Relaxed structures from a DFT study of the coincidence interface of Al-terminated θ-CuAl2(001) with O-terminated α-quartz SiO2(0001)

They can include metastable forms and reference structures, such as a clean host or a free molecule. Learned potentials proposed many of the starting structures, and made any amorphous part.

A slab (Al48Cu24O60Si25), relaxed in r2SCAN with the first 15 atoms held:
157
Lattice="6.0007 6.0007 0 -12.0015 6.0007 0 0 0 32.2374" pbc="T T F"
Si 1.456 2.224 25.071
Si -6.945 4.624 25.071
Si -2.144 5.824 25.071
Si 2.656 7.024 25.071
Si -5.745 9.425 25.071
O 0.22 3.125 25.71
O -8.181 5.525 25.71
O -3.381 6.725 25.71
O 1.42 7.926 25.71
O -6.981 10.326 25.71
O -5.86 4.246 26.237
O -1.059 5.446 26.237
O 3.741 6.646 26.237
O -9.46 7.846 26.237
O -4.66 9.047 26.237
Cu -3.466 7.495 6.99
Cu -6.421 4.405 7.086
Cu -0.379 4.446 7.054
Cu -9.368 7.492 7.083
Cu 2.593 7.455 7.139
Cu -6.471 10.544 7.076
Al -1.449 6.45 8.049
Al -4.41 5.43 8.112
Al -5.475 8.527 8.125
Al 0.617 2.463 8.178
Al -2.421 3.469 8.225
Al -10.455 5.51 8.191
Al 1.623 5.463 8.239
Al -7.376 6.446 8.191
Al -8.423 9.509 8.21
Al -2.48 9.543 8.17
Al 4.603 6.523 8.269
Al 0.585 8.411 8.261
Cu -3.441 7.483 9.33
Cu -0.41 4.489 9.427
Cu -6.409 4.448 9.483
Cu -9.397 7.469 9.462
Cu -6.431 10.498 9.497
Cu 2.605 7.469 9.564
Al -2.499 5.418 10.482
Al -5.493 6.493 10.541
Al -1.378 8.423 10.54
Al -4.377 9.544 10.542
Al -1.374 2.44 10.639
Al 1.637 3.536 10.581
Al -8.454 5.426 10.624
Al -11.457 6.515 10.633
Al 0.57 6.541 10.641
Al -7.367 8.442 10.604
Al -4.367 3.503 10.677
Al 3.564 5.447 10.707
Cu -3.473 7.458 11.69
Cu -0.436 4.507 11.819
Cu -9.4 7.479 11.841
Cu -6.424 4.469 11.909
Cu -6.398 10.472 11.919
Cu 2.628 7.458 12.008
Al -1.386 6.662 12.741
Al 0.441 2.353 12.794
Al -5.574 8.322 12.833
Al -2.48 9.539 12.838
Al -2.505 3.575 13.03
Al 3.53 3.556 12.998
Al -4.478 5.471 13.005
Al 1.6 5.443 13.063
Al -10.417 5.483 13.127
Al 0.635 8.489 13.094
Al -7.511 6.396 13.166
Al 4.631 6.415 13.221
Cu -3.514 7.569 14.026
Cu -0.571 4.812 14.206
Cu -9.443 7.651 14.238
Cu -6.405 10.279 14.378
Cu -6.384 4.444 14.472
Cu 2.648 7.349 14.529
Al 1.151 3.406 15.216
Al 0.579 0.716 15.426
Al -1.41 2.736 15.374
Al -2.026 6.354 15.398
Al -2.37 9.29 15.532
Al -4.954 8.69 15.586
Al -4.903 2.884 15.75
Al -4.553 5.613 15.845
Al 4.093 5.661 15.834
Al 0.876 6.151 15.765
Al -7.887 8.776 15.762
Al -8.66 5.937 15.883
O -1.949 7.82 16.59
O 1.209 4.6 16.688
O -10.216 6.146 16.804
O -5.138 7.152 16.759
O -4.109 4.021 16.905
O 3.644 4.19 16.926
O -7.693 7.234 16.855
O -1.555 3.445 16.96
O 5.392 6.204 16.954
O 0.49 7.595 16.958
Si -6.385 6.997 17.847
Si -2.831 3.482 17.904
Si 2.296 4.321 17.904
Si -11.35 5.804 17.941
Si -0.907 7.798 17.862
O -6.276 5.509 18.406
O -5.22 10.272 18.395
O -3.029 1.985 18.464
O 2.064 2.885 18.525
O -1.133 6.456 18.665
O -1.129 9.148 18.684
O 2.258 5.565 18.886
O -6.409 8.097 18.98
O -2.8 4.528 19.097
O 0.675 0.786 19.179
Si -6.77 4.476 19.594
Si 2.657 6.951 19.684
Si -5.759 9.406 19.699
Si 1.453 2.06 19.813
Si -2.051 5.751 19.833
O -8.013 5.209 20.305
O -3.194 6.765 20.301
O -6.935 10.254 20.362
O 0.373 3.007 20.494
O 1.422 7.607 20.469
O -5.585 4.051 20.568
O 3.913 6.59 20.61
O -9.284 7.533 20.625
O -4.54 8.974 20.631
O -1.01 5.244 20.912
Si -8.452 6.371 21.42
Si -4.868 2.881 21.478
Si 4.698 5.426 21.464
Si -3.697 7.826 21.452
Si -0.079 4.115 21.613
O -3.485 3.497 22.006
O -11.93 6.017 22.03
O -7.132 7.065 21.996
O 1.257 4.823 22.116
O -2.373 8.468 22.073
O -9.395 5.723 22.522
O -4.616 7.073 22.51
O 3.785 4.757 22.58
O 0.159 8.35 22.61
O -0.946 3.375 22.718
Si -2.464 3.309 23.296
Si 2.344 4.553 23.316
Si -10.858 5.716 23.251
Si -6.066 6.917 23.252
Si -1.308 8.168 23.296
O -2.666 1.809 23.805
O 2.185 3.045 23.823
O -6.22 5.427 23.817
O -1.469 6.66 23.805
O -5.07 10.235 23.8
O -2.724 4.473 24.347
O -11.048 6.861 24.333
O -6.3 8.069 24.323
O 2.088 5.643 24.437
O -1.545 9.269 24.411

A slab (Al46Cu23O60Si25), relaxed in r2SCAN with the first 15 atoms held:
154
Lattice="6.0007 6.0007 0 -12.0015 6.0007 0 0 0 32.2374" pbc="T T F"
Si 1.456 2.224 25.071
Si -6.945 4.624 25.071
Si -2.144 5.824 25.071
Si 2.656 7.024 25.071
Si -5.745 9.425 25.071
O 0.22 3.125 25.71
O -8.181 5.525 25.71
O -3.381 6.725 25.71
O 1.42 7.926 25.71
O -6.981 10.326 25.71
O -5.86 4.246 26.237
O -1.059 5.446 26.237
O 3.741 6.646 26.237
O -9.46 7.846 26.237
O -4.66 9.047 26.237
Cu 4.733 5.811 7.175
Cu -4.349 8.664 7.235
Cu -4.419 2.731 7.343
Cu 1.687 2.761 7.287
Cu -7.355 5.694 7.342
Cu -1.311 5.71 7.352
Al -2.352 1.802 8.319
Al 2.714 4.776 8.294
Al -6.338 9.735 8.293
Al -9.339 4.671 8.378
Al -3.33 4.711 8.439
Al -5.329 6.625 8.427
Al -11.215 6.725 8.362
Al -8.278 7.749 8.42
Al -2.355 7.677 8.403
Al -6.396 3.7 8.52
Al -0.342 3.724 8.461
Al 0.68 6.699 8.481
Cu 4.718 5.79 9.512
Cu -4.364 8.676 9.593
Cu -4.353 2.746 9.738
Cu 1.706 2.782 9.657
Cu -7.353 5.71 9.734
Cu -1.348 5.749 9.761
Al -0.34 1.855 10.72
Al 2.646 6.714 10.704
Al -8.233 9.73 10.678
Al -5.227 10.806 10.666
Al -3.458 6.624 10.831
Al -6.433 7.747 10.797
Al -2.303 9.651 10.81
Al -2.322 3.712 10.883
Al -5.34 4.719 10.948
Al 0.729 4.844 10.862
Al -9.348 6.721 10.864
Al -0.37 7.813 10.898
Cu 4.753 5.782 11.874
Cu -4.389 8.73 11.945
Cu 1.759 2.803 12.043
Cu -4.309 2.73 12.248
Cu -7.352 5.657 12.19
Cu -1.37 5.791 12.159
Al -6.557 9.642 12.944
Al -2.091 1.896 12.969
Al 2.643 4.98 13.007
Al -9.472 4.811 13.079
Al 0.693 0.884 13.195
Al -5.392 6.751 13.212
Al -2.373 7.842 13.18
Al -0.332 3.792 13.266
Al -3.418 4.817 13.284
Al 0.436 6.962 13.399
Al -8.417 7.561 13.413
Al -6.153 3.891 13.548
Cu 4.699 5.927 14.296
Cu -4.446 8.797 14.345
Cu 1.779 2.95 14.418
Cu -1.517 5.785 14.621
Cu 2.49 6.894 14.72
Al 0.928 5.072 15.226
Al -5.246 10.984 15.18
Al -6.585 8.218 15.382
Al -2.186 9.502 15.352
Al 3.677 4.085 15.522
Al -8.563 6.084 15.762
Al -3.489 7.001 15.823
Al 0.994 8.415 15.933
O -10.217 5.781 16.569
O -7.161 6.928 16.612
O -2.477 8.309 16.748
Al 3.875 6.637 16.797
O -4.127 3.571 16.866
Al -1.096 5.195 16.919
O 0.694 4.928 17.043
O 3.246 4.924 17.143
O -4.613 6.618 17.091
O -0.01 7.744 17.2
O -1.545 3.583 17.328
O -0.552 0.387 17.411
Si -6.027 6.64 17.84
Si -2.99 3.298 17.939
Si -11.197 5.769 17.95
Si -1.399 7.927 17.943
Si 1.936 4.54 18.053
O -2.914 1.624 18.294
O -1.715 6.296 18.349
O -5.206 10.206 18.362
O 2.052 3.012 18.474
O -6.412 5.211 18.452
O -6.217 7.865 18.877
O -1.533 8.968 19.14
O -10.671 6.64 19.161
O -3.139 4.229 19.253
O 1.843 5.541 19.287
Si -5.708 9.244 19.602
Si 1.646 2.093 19.783
Si -6.98 4.404 19.755
Si -2.307 5.509 19.8
Si 2.634 6.862 19.778
O -6.886 10.066 20.333
O -8.137 5.312 20.385
O -3.27 6.59 20.417
O 1.604 7.864 20.433
O 0.398 2.842 20.457
O 3.968 6.442 20.532
O -0.97 5.091 20.554
O -4.495 8.88 20.59
O -5.768 4.084 20.741
O -9.111 7.812 20.738
Si 4.729 5.253 21.407
Si -4.892 2.977 21.544
Si -0.093 4.034 21.473
Si -8.436 6.515 21.48
Si -3.678 7.785 21.481
O -7.043 7.073 22.024
O -2.317 8.427 22.025
O -5.945 11.908 22.011
O -3.572 3.669 22.116
O 1.186 4.789 22.061
O 3.733 4.665 22.495
O -1.033 3.412 22.587
O -9.411 5.902 22.579
O -4.549 7.119 22.631
O 0.21 8.226 22.617
Si -2.486 3.334 23.31
Si 2.298 4.538 23.261
Si -10.88 5.736 23.264
Si -6.023 6.922 23.299
Si -1.28 8.138 23.279
O -2.678 1.826 23.792
O 2.146 3.045 23.807
O -6.183 5.428 23.846
O -1.487 6.634 23.786
O -5.033 10.244 23.821
O 0.871 0.881 24.339
O -2.689 4.438 24.425
O 2.099 5.663 24.362
O -6.318 8.071 24.359
O -1.512 9.27 24.366

A slab (Al46Cu23O60Si25), relaxed in r2SCAN with the first 15 atoms held:
154
Lattice="6.0007 6.0007 0 -12.0015 6.0007 0 0 0 32.2374" pbc="T T F"
Si -0.256 2.577 25.071
Si -8.657 4.977 25.071
Si -3.857 6.177 25.071
Si 0.944 7.378 25.071
Si -7.457 9.778 25.071
O 0.98 1.676 25.71
O -7.421 4.076 25.71
O -2.62 5.276 25.71
O 2.18 6.476 25.71
O -6.221 8.876 25.71
O -1.341 2.955 26.237
O 3.46 4.155 26.237
O -9.742 5.355 26.237
O -4.941 6.555 26.237
O -0.141 7.755 26.237
Cu -9.786 5.781 7.138
Cu -6.716 8.746 7.148
Cu -0.786 8.766 7.131
Cu -3.704 5.757 7.241
Cu -0.771 2.793 7.31
Cu 2.268 5.748 7.29
Al -7.757 4.814 8.2
Al -8.725 7.761 8.227
Al 0.228 0.771 8.334
Al -4.75 3.781 8.295
Al 4.258 4.729 8.318
Al -5.735 6.734 8.289
Al 0.279 6.781 8.29
Al -2.802 7.788 8.326
Al -4.755 9.788 8.251
Al -2.804 1.791 8.438
Al 1.306 3.711 8.443
Al -1.719 4.8 8.433
Cu -9.754 5.791 9.526
Cu -6.734 8.761 9.534
Cu -0.753 8.779 9.476
Cu -0.763 2.747 9.693
Cu -3.731 5.757 9.656
Cu 2.256 5.754 9.7
Al -7.675 6.718 10.621
Al -2.809 9.719 10.622
Al 3.222 3.726 10.742
Al -5.783 4.825 10.684
Al -1.673 6.697 10.708
Al -4.716 7.776 10.73
Al 1.289 7.8 10.704
Al -5.796 10.825 10.684
Al 1.307 1.824 10.761
Al -2.808 3.702 10.818
Al 0.23 4.787 10.855
Al 4.287 6.697 10.877
Cu -0.769 8.789 11.834
Cu -9.71 5.76 11.885
Cu -6.714 8.767 11.914
Cu -0.76 2.728 12.099
Cu -3.761 5.748 12.079
Cu 2.247 5.749 12.196
Al -7.535 4.955 12.936
Al -4.629 3.609 13.017
Al 0.159 6.733 13.001
Al -8.794 7.869 12.952
Al -4.662 9.67 13.011
Al 4.3 4.836 13.114
Al -2.75 7.783 13.082
Al -1.695 4.76 13.168
Al 0.339 0.843 13.264
Al 1.197 3.76 13.299
Al -5.667 6.892 13.323
Al -2.704 1.688 13.363
Cu -9.699 5.636 14.232
Cu -0.752 8.767 14.178
Cu -6.847 8.893 14.294
Cu -3.583 5.898 14.538
Cu -0.75 2.744 14.617
Al -2.659 9.789 15.214
Al -5.664 4.783 15.252
Al -5.827 10.906 15.275
Al -8.591 7.296 15.475
Al 0.995 8.149 15.553
Al -1.973 4.521 15.825
Al -1.802 7.193 15.796
Al -5.809 7.709 16.061
Al -2.558 1.861 16.173
Al 0.74 2.703 16.616
O -5.297 3.696 16.719
O -2.548 8.646 16.677
O -7.349 7.138 16.841
O -5.863 11.774 16.767
O 1.062 4.4 16.913
O -1.154 5.777 16.874
O -9.634 7.898 16.909
O -2.767 3.545 17.121
O 3.72 6.646 17.352
O -5.015 8.465 17.378
Si -4.18 3.952 17.912
Si 0.178 5.338 17.861
Si 5.188 6.364 17.909
Si -8.363 7.752 18.015
Si -3.579 8.77 18.003
O -0.213 1.969 18.21
O 0.614 6.803 18.341
O -4.295 5.487 18.352
O -7.996 9.211 18.516
O -3.44 10.279 18.52
O -4.314 2.964 19.139
O -8.434 6.621 19.114
O -3.101 7.667 19.066
O -0.057 4.395 19.163
O 5.225 5.455 19.221
Si -0.254 2.872 19.714
Si -3.825 6.344 19.698
Si 0.985 7.622 19.727
Si -8.877 5.185 19.765
Si -7.416 10.07 19.806
O -7.646 4.383 20.404
O -2.741 5.417 20.415
O 0.883 2.053 20.486
O -1.622 2.989 20.541
O 2.032 6.729 20.519
O -5.112 6.788 20.542
O -0.342 8.065 20.505
O -6.289 9.148 20.464
O 3.323 4.429 20.71
O -10.081 5.566 20.732
Si -2.343 4.194 21.44
Si -1.156 9.168 21.411
Si 2.455 5.529 21.544
Si -10.798 6.794 21.529
Si -5.912 7.899 21.461
O -0.17 0.166 22.049
O -3.686 3.577 22.036
O 1.127 4.799 22.049
O -7.271 7.243 22.008
O -2.454 8.449 22.016
O -6.206 3.789 22.527
O -1.375 4.81 22.541
O -9.815 7.372 22.633
O -4.975 8.472 22.607
O 3.317 6.16 22.718
Si -4.752 3.871 23.258
Si 0.063 5.04 23.28
Si 4.811 6.301 23.331
Si -8.318 7.469 23.269
Si -3.502 8.651 23.277
O -1.017 1.798 23.85
O -4.544 5.361 23.803
O 0.222 6.539 23.822
O -8.129 8.963 23.806
O -3.352 10.147 23.821
O -8.082 6.324 24.347
O -4.538 2.739 24.352
O 0.326 3.932 24.386
O 5.118 5.143 24.376
O -3.251 7.518 24.364

A slab (Al46Cu23O60Si25), relaxed in r2SCAN with the first 15 atoms held:
154
Lattice="6.0007 6.0007 0 -12.0015 6.0007 0 0 0 32.2374" pbc="T T F"
Si 1.456 2.224 25.071
Si -6.945 4.624 25.071
Si -2.144 5.824 25.071
Si 2.656 7.024 25.071
Si -5.745 9.425 25.071
O 0.22 3.125 25.71
O -8.181 5.525 25.71
O -3.381 6.725 25.71
O 1.42 7.926 25.71
O -6.981 10.326 25.71
O -5.86 4.246 26.237
O -1.059 5.446 26.237
O 3.741 6.646 26.237
O -9.46 7.846 26.237
O -4.66 9.047 26.237
Cu 4.754 5.826 7.177
Cu -4.341 8.665 7.216
Cu 1.681 2.765 7.289
Cu -7.33 5.703 7.33
Cu -4.421 2.727 7.359
Cu -1.286 5.705 7.356
Al -2.356 1.799 8.333
Al -9.318 4.675 8.345
Al 2.74 4.768 8.285
Al -6.336 9.738 8.281
Al -3.313 4.703 8.443
Al -5.304 6.621 8.417
Al -11.195 6.725 8.378
Al -2.343 7.675 8.384
Al -8.276 7.753 8.405
Al -6.387 3.704 8.53
Al -0.342 3.714 8.478
Al 0.708 6.686 8.499
Cu 4.726 5.798 9.516
Cu -4.353 8.685 9.563
Cu 1.717 2.789 9.66
Cu -7.339 5.727 9.722
Cu -4.342 2.747 9.76
Cu -1.334 5.752 9.763
Al -5.215 10.813 10.648
Al -0.32 1.856 10.733
Al 2.657 6.712 10.726
Al -8.226 9.742 10.686
Al -3.45 6.627 10.815
Al -6.423 7.762 10.779
Al -2.288 9.668 10.784
Al -2.309 3.71 10.888
Al 0.739 4.846 10.875
Al -9.338 6.736 10.874
Al -0.36 7.816 10.903
Al -5.329 4.721 10.963
Cu 4.769 5.784 11.88
Cu -4.363 8.741 11.899
Cu 1.774 2.805 12.045
Cu -7.348 5.672 12.176
Cu -1.37 5.777 12.163
Cu -4.284 2.724 12.283
Al -6.521 9.64 12.942
Al -2.043 1.905 12.976
Al 2.676 4.957 13.042
Al -9.473 4.861 13.066
Al -2.324 7.884 13.135
Al 0.702 0.905 13.244
Al -5.415 6.794 13.205
Al -0.283 3.799 13.295
Al -3.443 4.858 13.268
Al 0.422 6.954 13.395
Al -8.34 7.59 13.448
Al -6.154 3.91 13.559
Cu 4.682 5.911 14.306
Cu -4.381 8.847 14.255
Cu 1.853 2.947 14.435
Cu -1.535 5.799 14.621
Cu 2.474 6.962 14.684
Al 0.987 5.091 15.229
Al -5.329 10.886 15.2
Al -2.218 9.535 15.349
Al 3.848 3.948 15.541
Al -6.319 8.035 15.576
Al -3.533 7.051 15.742
Al -8.727 6.144 15.761
Al 0.976 8.471 15.908
O -10.332 5.731 16.567
Al 3.847 6.603 16.752
O -7.474 6.938 16.787
O -5.044 7.002 16.784
O -2.541 8.3 16.754
O -4.142 3.611 16.87
Al -1.084 5.197 16.9
O 0.71 4.934 17.035
O 3.261 4.868 17.095
O -0.043 7.765 17.15
O -1.549 3.591 17.314
O -0.625 0.41 17.49
Si -2.993 3.3 17.926
Si -6.246 6.703 17.886
Si -1.42 7.935 17.914
Si 1.959 4.513 18.028
Si -11.27 5.756 17.971
O -2.947 1.63 18.272
O -1.723 6.303 18.335
O -5.279 10.191 18.387
O 2.045 2.983 18.451
O -6.283 5.223 18.471
O -6.31 7.872 18.979
O -1.52 8.999 19.097
O -3.136 4.234 19.244
O -10.67 6.617 19.159
O 1.892 5.513 19.266
Si -6.942 4.408 19.744
Si -5.753 9.259 19.657
Si 1.639 2.079 19.77
Si -2.302 5.511 19.793
Si 2.633 6.863 19.759
O -8.099 5.344 20.334
O 0.398 2.842 20.441
O -3.269 6.603 20.397
O 1.579 7.84 20.419
O -6.917 10.089 20.386
O -0.966 5.095 20.546
O 3.961 6.48 20.547
O -4.51 8.884 20.599
O -9.116 7.811 20.728
O -5.767 4.066 20.757
Si 4.711 5.297 21.437
Si -4.889 2.95 21.545
Si -0.091 4.03 21.463
Si -8.431 6.515 21.462
Si -3.681 7.784 21.479
O -7.049 7.076 22.027
O -2.317 8.425 22.019
O -5.949 11.938 22.021
O -3.564 3.641 22.106
O 1.184 4.789 22.055
O 3.724 4.712 22.53
O -9.41 5.871 22.54
O -1.029 3.406 22.576
O -4.551 7.106 22.621
O 0.211 8.21 22.623
Si -2.479 3.326 23.307
Si 2.282 4.551 23.271
Si -10.871 5.732 23.256
Si -6.024 6.92 23.298
Si -1.281 8.136 23.278
O -2.667 1.818 23.793
O 2.142 3.053 23.808
O -6.184 5.426 23.843
O -1.494 6.633 23.784
O -5.037 10.241 23.813
O -11.103 6.874 24.337
O -2.684 4.437 24.414
O 2.067 5.672 24.373
O -6.313 8.069 24.357
O -1.513 9.271 24.361

A slab (Al48Cu24O60Si25), relaxed in r2SCAN with the first 15 atoms held:
157
Lattice="6.0007 6.0007 0 -12.0015 6.0007 0 0 0 32.2374" pbc="T T F"
Si -0.256 2.577 25.071
Si -8.657 4.977 25.071
Si -3.857 6.177 25.071
Si 0.944 7.378 25.071
Si -7.457 9.778 25.071
O 0.98 1.676 25.71
O -7.421 4.076 25.71
O -2.62 5.276 25.71
O 2.18 6.476 25.71
O -6.221 8.876 25.71
O -1.341 2.955 26.237
O 3.46 4.155 26.237
O -9.742 5.355 26.237
O -4.941 6.555 26.237
O -0.141 7.755 26.237
Cu -1.24 3.279 7.039
Cu 1.865 6.111 7.022
Cu -10.293 6.168 7.035
Cu -1.264 9.208 6.966
Cu -4.297 6.231 7.071
Cu -7.293 9.2 7.148
Al -0.131 7.205 8.02
Al -0.228 1.266 8.117
Al -3.213 2.162 8.089
Al -5.177 4.162 8.129
Al -8.27 5.209 8.083
Al -2.229 5.309 8.15
Al -3.326 8.26 8.144
Al 0.83 4.145 8.172
Al -9.264 8.17 8.248
Al -5.304 10.184 8.232
Al 3.846 5.228 8.282
Al -6.307 7.207 8.261
Cu -1.232 9.187 9.29
Cu -1.246 3.239 9.402
Cu -10.261 6.177 9.431
Cu 1.778 6.174 9.423
Cu -4.268 6.228 9.457
Cu -7.284 9.203 9.574
Al -2.175 1.163 10.543
Al -6.301 5.269 10.508
Al -2.216 7.122 10.526
Al 0.853 8.247 10.469
Al -3.316 10.116 10.479
Al 0.805 2.213 10.566
Al -3.28 4.195 10.563
Al -0.258 5.251 10.568
Al 2.677 4.152 10.681
Al -8.233 7.184 10.68
Al -5.254 8.245 10.688
Al -6.321 11.246 10.667
Cu -1.235 9.172 11.615
Cu -1.183 3.204 11.767
Cu -10.251 6.159 11.827
Cu 1.786 6.225 11.847
Cu -4.268 6.229 11.893
Cu -7.33 9.205 12.018
Al -8.079 5.262 12.738
Al -3.247 2.315 12.837
Al -0.322 7.066 12.778
Al -5.18 4.2 12.899
Al -2.289 5.188 13.009
Al -3.244 8.202 12.974
Al -5.247 10.062 12.989
Al -0.205 1.148 13.056
Al 0.746 4.288 13.065
Al 3.754 5.279 13.085
Al -6.246 7.249 13.167
Al -9.351 8.191 13.183
Cu -1.11 9.079 13.92
Cu -1.284 3.19 14.127
Cu -10.177 5.871 14.206
Cu 1.814 6.509 14.279
Cu -4.245 6.251 14.46
Cu -7.339 9.264 14.54
Al -8.118 6.783 15.246
Al -2.715 10.175 15.21
Al -6.121 4.859 15.381
Al -2.282 7.417 15.449
Al 0.345 8.018 15.484
Al -2.677 1.98 15.684
Al 0.557 3.595 15.689
Al 3.201 5.066 15.783
Al -5.665 10.582 15.777
Al -2.026 4.778 15.858
Al -5.667 7.708 15.931
Al -10.649 7.257 16.132
O -5.562 3.521 16.649
O -2.627 8.906 16.572
O -3.03 3.505 16.783
O 3.81 6.548 16.801
O -0.553 4.568 16.882
O 1.847 4.595 16.856
O -9.003 7.14 16.865
O -5.05 9.206 16.872
O -11.692 5.996 16.979
O -6.517 7.142 17.355
Si -4.352 3.77 17.756
Si -3.694 8.993 17.825
Si 0.64 4.99 17.924
Si 5.028 6.436 17.934
Si -7.916 7.446 18.078
O -4.437 5.263 18.314
O 0.502 6.52 18.368
O -0.771 1.903 18.504
O -8.156 8.973 18.525
O -3.477 10.348 18.607
O -3.569 7.641 18.663
O -4.324 2.701 18.928
O 4.85 5.279 18.996
O 0.662 3.989 19.158
O -8.14 6.459 19.298
Si -4.002 6.3 19.526
Si 0.995 7.427 19.671
Si -7.576 9.888 19.749
Si -0.178 2.749 19.798
Si -8.749 5.087 19.88
O -2.783 5.575 20.287
O -7.557 4.144 20.366
O 2.133 6.583 20.402
O -6.319 9.1 20.359
O 0.866 1.775 20.498
O -5.206 6.726 20.485
O -0.254 7.887 20.55
O -1.446 3.306 20.585
O 3.281 4.247 20.791
O -9.916 5.433 20.901
Si -2.335 4.421 21.397
Si -5.926 7.885 21.412
Si -1.072 9.006 21.442
Si 2.46 5.438 21.543
Si -10.745 6.638 21.616
O -3.639 3.694 21.974
O 1.074 4.829 22.047
O -7.267 7.262 22.032
O 5.877 6.003 22.107
O -2.39 8.345 22.054
O -6.143 3.695 22.527
O -1.446 5.075 22.541
O -4.925 8.486 22.49
O 3.342 6.12 22.675
O -9.821 7.346 22.696
Si -4.688 3.858 23.247
Si 0.01 5.101 23.276
Si 4.822 6.269 23.337
Si -8.312 7.471 23.296
Si -3.488 8.642 23.252
O -0.984 1.774 23.826
O -4.549 5.349 23.812
O 0.225 6.585 23.817
O -8.135 8.976 23.806
O -3.327 10.142 23.795
O -4.458 2.711 24.325
O 0.237 3.954 24.349
O 5.105 5.16 24.433
O -8.058 6.325 24.367
O -3.297 7.535 24.372

A slab (Al48Cu24O60Si25), relaxed in r2SCAN with the first 15 atoms held:
157
Lattice="6.0007 6.0007 0 -12.0015 6.0007 0 0 0 32.2374" pbc="T T F"
Si -0.256 2.577 25.071
Si -8.657 4.977 25.071
Si -3.857 6.177 25.071
Si 0.944 7.378 25.071
Si -7.457 9.778 25.071
O 0.98 1.676 25.71
O -7.421 4.076 25.71
O -2.62 5.276 25.71
O 2.18 6.476 25.71
O -6.221 8.876 25.71
O -1.341 2.955 26.237
O 3.46 4.155 26.237
O -9.742 5.355 26.237
O -4.941 6.555 26.237
O -0.141 7.755 26.237
Cu 1.831 6.075 7.024
Cu -1.29 9.187 6.969
Cu -1.265 3.259 7.052
Cu -10.329 6.14 7.05
Cu -4.34 6.204 7.076
Cu -7.324 9.178 7.158
Al -0.165 7.178 8.019
Al -0.257 1.239 8.137
Al -3.238 2.127 8.085
Al -5.203 4.128 8.138
Al -8.304 5.181 8.089
Al -3.357 8.23 8.141
Al 0.81 4.109 8.191
Al -2.265 5.289 8.156
Al -5.334 10.156 8.25
Al 3.816 5.204 8.286
Al -6.343 7.189 8.272
Al -9.287 8.134 8.259
Cu -1.267 9.158 9.291
Cu -1.277 3.215 9.41
Cu 1.745 6.149 9.425
Cu -10.288 6.151 9.45
Cu -4.31 6.203 9.462
Cu -7.316 9.181 9.588
Al -2.207 1.139 10.546
Al -6.343 5.241 10.513
Al -2.258 7.093 10.528
Al 0.823 8.219 10.47
Al -3.345 10.091 10.49
Al 0.78 2.188 10.58
Al -3.315 4.171 10.568
Al -0.293 5.229 10.571
Al 2.647 4.13 10.684
Al -8.263 7.163 10.709
Al -5.29 8.224 10.705
Al -6.348 11.226 10.681
Cu -1.266 9.134 11.614
Cu -1.212 3.177 11.775
Cu -10.274 6.139 11.85
Cu -4.313 6.205 11.901
Cu 1.756 6.2 11.85
Cu -7.368 9.188 12.028
Al -3.271 2.282 12.847
Al -8.119 5.211 12.756
Al -0.353 7.036 12.781
Al -5.21 4.155 12.881
Al 0.742 4.238 13.042
Al -2.324 5.168 13.007
Al -3.284 8.184 12.969
Al -5.279 10.05 13.001
Al -0.207 1.137 13.081
Al 3.74 5.281 13.081
Al -6.317 7.215 13.173
Al -9.329 8.131 13.272
Cu -1.148 9.046 13.922
Cu -1.318 3.176 14.134
Cu -10.165 5.84 14.232
Cu 1.778 6.474 14.284
Cu -4.279 6.227 14.456
Cu -7.35 9.287 14.536
Al -2.679 10.2 15.263
Al -6.111 4.8 15.362
Al -8.094 6.778 15.449
Al -2.328 7.407 15.445
Al 0.305 7.976 15.492
Al -2.72 1.977 15.691
Al 0.535 3.647 15.663
Al 3.177 5.06 15.786
Al -5.63 7.773 15.832
Al -5.678 10.577 15.789
Al -2.056 4.776 15.858
Al 1.243 1.274 16.065
O -2.661 8.887 16.583
O -5.581 3.484 16.658
O -3.053 3.51 16.798
O 3.757 6.551 16.821
O -0.574 4.59 16.879
O 1.829 4.581 16.868
O -9.199 7.173 16.943
O -5.093 9.182 16.925
O -11.756 6 16.957
O -6.793 7.169 17.038
Si -4.381 3.765 17.765
Si -3.713 8.982 17.843
Si 0.62 4.994 17.926
Si 4.988 6.44 17.937
Si -8.034 7.474 18.057
O -4.501 5.265 18.316
O 0.5 6.526 18.371
O -0.789 1.906 18.503
O -8.161 8.986 18.548
O -3.471 10.34 18.614
O -3.595 7.627 18.678
O -4.339 2.711 18.951
O 4.842 5.288 19.01
O 0.633 3.998 19.164
O -8.048 6.426 19.243
Si -4.023 6.282 19.535
Si 0.99 7.424 19.681
Si -0.194 2.748 19.798
Si -7.57 9.901 19.771
Si -8.717 5.089 19.867
O -2.8 5.546 20.273
O -7.539 4.138 20.366
O 2.135 6.579 20.402
O -6.31 9.104 20.361
O 0.866 1.783 20.489
O -5.218 6.719 20.5
O -1.459 3.287 20.6
O -0.259 7.871 20.566
O 3.282 4.243 20.811
O -9.876 5.481 20.878
Si -2.345 4.409 21.401
Si -5.934 7.885 21.42
Si -1.074 8.997 21.45
Si 2.46 5.442 21.552
Si -10.74 6.651 21.609
O -3.651 3.691 21.98
O -7.287 7.272 22.021
O -2.407 8.349 22.046
O 1.073 4.835 22.052
O 5.888 5.997 22.095
O -6.153 3.686 22.541
O -1.451 5.081 22.532
O -4.937 8.484 22.502
O 3.35 6.127 22.673
O -9.835 7.36 22.703
Si -4.696 3.858 23.255
Si 0.002 5.106 23.277
Si 4.833 6.266 23.331
Si -8.322 7.476 23.298
Si -3.494 8.643 23.255
O -0.971 1.771 23.819
O -4.555 5.351 23.813
O 0.219 6.59 23.816
O -8.139 8.979 23.806
O -3.331 10.143 23.795
O -4.455 2.712 24.33
O 0.228 3.958 24.347
O 5.113 5.154 24.423
O -8.061 6.323 24.358
O -3.294 7.532 24.369
